Relaxed surfaces of NbSnNi2 (Fm-3m)

Miller indices refer to the conventional cell with roughly a = 6.2 Å. A slab's termination, or an adsorbate's site, needn't be the most stable one. Unless it was free, the lattice is the bulk crystal's, which may come from another functional.

A (110) slab (4 Nb, 8 Ni and 4 Sn atoms), relaxed in RPBE:
16
Lattice="4.4165 0 0 0 6.2459 0 0 0 21.4048" pbc="T T F"
Sn 0 3.123 7.004
Nb 0 0 7.452
Ni 2.208 1.403 7.61
Ni 2.208 4.843 7.61
Ni 0 1.644 9.34
Ni 0 4.602 9.34
Nb 2.208 3.123 9.559
Sn 2.208 0 9.786
Sn 0 3.123 11.619
Nb 0 0 11.845
Ni 2.208 1.479 12.065
Ni 2.208 4.767 12.065
Ni 0 1.72 13.795
Ni 0 4.526 13.795
Nb 2.208 3.123 13.953
Sn 2.208 0 14.401

A (110) slab with Cl added as an adsorbate (1 Cl, 8 Nb, 16 Ni and 8 Sn atoms), relaxed in RPBE with the first 16 atoms held:
33
Lattice="4.4165 6.2459 0 -4.4165 6.2459 0 0 0 21.4048" pbc="T T F"
Sn 0 3.123 5.754
Sn 0 9.369 5.754
Nb 0 0 6.202
Nb 0 6.246 6.202
Ni -2.208 4.843 6.36
Ni 2.208 4.843 6.36
Ni -2.208 7.649 6.36
Ni 2.208 7.649 6.36
Ni 0 1.644 8.09
Ni 0 4.602 8.09
Ni 0 7.89 8.09
Ni 0 10.848 8.09
Nb -2.208 3.123 8.309
Nb 2.208 3.123 8.309
Sn -2.208 6.246 8.536
Sn 2.208 6.246 8.536
Sn 0 3.123 10.392
Sn 0 9.369 10.36
Nb 0 6.275 10.551
Nb 0 12.462 10.551
Ni -2.211 4.699 10.831
Ni 2.211 4.699 10.831
Ni -2.206 7.793 10.831
Ni 2.206 7.793 10.831
Ni 0 1.506 12.475
Ni 0 4.74 12.475
Ni 0 8.028 12.569
Ni 0 10.709 12.569
Nb -2.207 3.123 12.785
Nb 2.207 3.123 12.785
Sn -2.208 6.246 13.106
Sn 2.208 6.246 13.106
Cl 0 3.123 14.387

A (110) slab with Cl added as an adsorbate (1 Cl, 8 Nb, 16 Ni and 8 Sn atoms), relaxed in RPBE with the first 16 atoms held:
33
Lattice="4.4165 6.2459 0 -4.4165 6.2459 0 0 0 21.4048" pbc="T T F"
Sn 0 3.123 5.754
Sn 0 9.369 5.754
Nb 0 0 6.202
Nb 0 6.246 6.202
Ni -2.208 4.843 6.36
Ni 2.208 4.843 6.36
Ni -2.208 7.649 6.36
Ni 2.208 7.649 6.36
Ni 0 1.644 8.09
Ni 0 4.602 8.09
Ni 0 7.89 8.09
Ni 0 10.848 8.09
Nb -2.208 3.123 8.309
Nb 2.208 3.123 8.309
Sn -2.208 6.246 8.536
Sn 2.208 6.246 8.536
Sn -0.037 3.123 10.357
Sn 0.037 9.369 10.357
Nb 0 0 10.59
Nb 0 6.246 10.59
Ni -2.208 4.745 10.848
Ni 2.208 4.7 10.757
Ni 2.208 7.746 10.848
Ni -2.208 7.792 10.757
Ni -0.038 1.726 12.512
Ni -0.038 4.52 12.512
Ni 0.038 7.972 12.512
Ni 0.038 10.766 12.512
Nb 2.208 3.123 12.685
Nb -2.208 3.123 13.027
Sn 2.208 6.177 13.081
Sn -2.208 6.314 13.081
Cl -2.208 3.123 15.363

A (110) slab with OH added as an adsorbate (1 H, 8 Nb, 16 Ni, 1 O and 8 Sn atoms), relaxed in RPBE with the first 16 atoms held:
34
Lattice="4.4165 6.2459 0 -4.4165 6.2459 0 0 0 21.4048" pbc="T T F"
Sn 0 3.123 5.754
Sn 0 9.369 5.754
Nb 0 0 6.202
Nb 0 6.246 6.202
Ni -2.208 4.843 6.36
Ni 2.208 4.843 6.36
Ni -2.208 7.649 6.36
Ni 2.208 7.649 6.36
Ni 0 1.644 8.09
Ni 0 4.602 8.09
Ni 0 7.89 8.09
Ni 0 10.848 8.09
Nb -2.208 3.123 8.309
Nb 2.208 3.123 8.309
Sn -2.208 6.246 8.536
Sn 2.208 6.246 8.536
Sn 0.036 3.123 10.356
Sn -0.04 9.369 10.357
Nb -0.002 0.001 10.592
Nb -0.002 6.245 10.592
Ni -2.211 4.703 10.753
Ni 2.205 4.735 10.838
Ni -2.212 7.757 10.838
Ni 2.205 7.788 10.753
Ni 0.04 1.735 12.517
Ni 0.04 4.511 12.517
Ni -0.039 7.974 12.516
Ni -0.039 10.763 12.516
Nb 2.207 9.369 12.67
Sn -2.206 6.175 13.064
Sn 2.211 6.317 13.064
Nb -2.205 9.369 13.089
O 2.132 3.123 15.003
H 1.392 3.123 15.626

A (110) slab with OH added as an adsorbate (1 H, 8 Nb, 16 Ni, 1 O and 8 Sn atoms), relaxed in RPBE with the first 16 atoms held:
34
Lattice="4.4165 6.2459 0 -4.4165 6.2459 0 0 0 21.4048" pbc="T T F"
Sn 0 3.123 5.754
Sn 0 9.369 5.754
Nb 0 0 6.202
Nb 0 6.246 6.202
Ni -2.208 4.843 6.36
Ni 2.208 4.843 6.36
Ni -2.208 7.649 6.36
Ni 2.208 7.649 6.36
Ni 0 1.644 8.09
Ni 0 4.602 8.09
Ni 0 7.89 8.09
Ni 0 10.848 8.09
Nb -2.208 3.123 8.309
Nb 2.208 3.123 8.309
Sn -2.208 6.246 8.536
Sn 2.208 6.246 8.536
Sn 0 3.123 10.387
Sn 0 9.369 10.375
Nb 0 6.301 10.542
Nb 0 12.438 10.542
Ni -2.212 4.687 10.833
Ni 2.212 4.688 10.833
Ni -2.205 7.805 10.833
Ni 2.205 7.806 10.833
Ni 0 1.43 12.449
Ni 0 4.817 12.449
Ni 0 8.044 12.593
Ni 0 10.695 12.592
Nb -2.137 3.123 12.78
Nb 2.138 3.123 12.78
Sn -2.208 6.246 13.125
Sn 2.209 6.246 13.125
O 0.001 3.123 13.85
H 0.001 3.121 14.825

A (110) slab (8 Nb, 16 Ni and 8 Sn atoms), relaxed in RPBE with the first 16 atoms held:
32
Lattice="4.4165 6.2459 0 -4.4165 6.2459 0 0 0 21.4048" pbc="T T F"
Sn 0 3.123 5.754
Sn 0 9.369 5.754
Nb 0 0 6.202
Nb 0 6.246 6.202
Ni -2.208 4.843 6.36
Ni 2.208 4.843 6.36
Ni -2.208 7.649 6.36
Ni 2.208 7.649 6.36
Ni 0 1.644 8.09
Ni 0 4.602 8.09
Ni 0 7.89 8.09
Ni 0 10.848 8.09
Nb -2.208 3.123 8.309
Nb 2.208 3.123 8.309
Sn -2.208 6.246 8.536
Sn 2.208 6.246 8.536
Sn -0.003 3.123 10.365
Sn 0.002 9.369 10.365
Nb 0 0 10.587
Nb 0 6.246 10.587
Ni -2.209 4.772 10.809
Ni 2.208 4.765 10.813
Ni -2.209 7.726 10.813
Ni 2.208 7.72 10.809
Ni 0 1.718 12.542
Ni 0 4.528 12.542
Ni 0 7.963 12.542
Ni 0 10.775 12.542
Nb -2.208 3.123 12.691
Nb 2.208 3.123 12.7
Sn -2.208 6.249 13.149
Sn 2.209 6.242 13.149
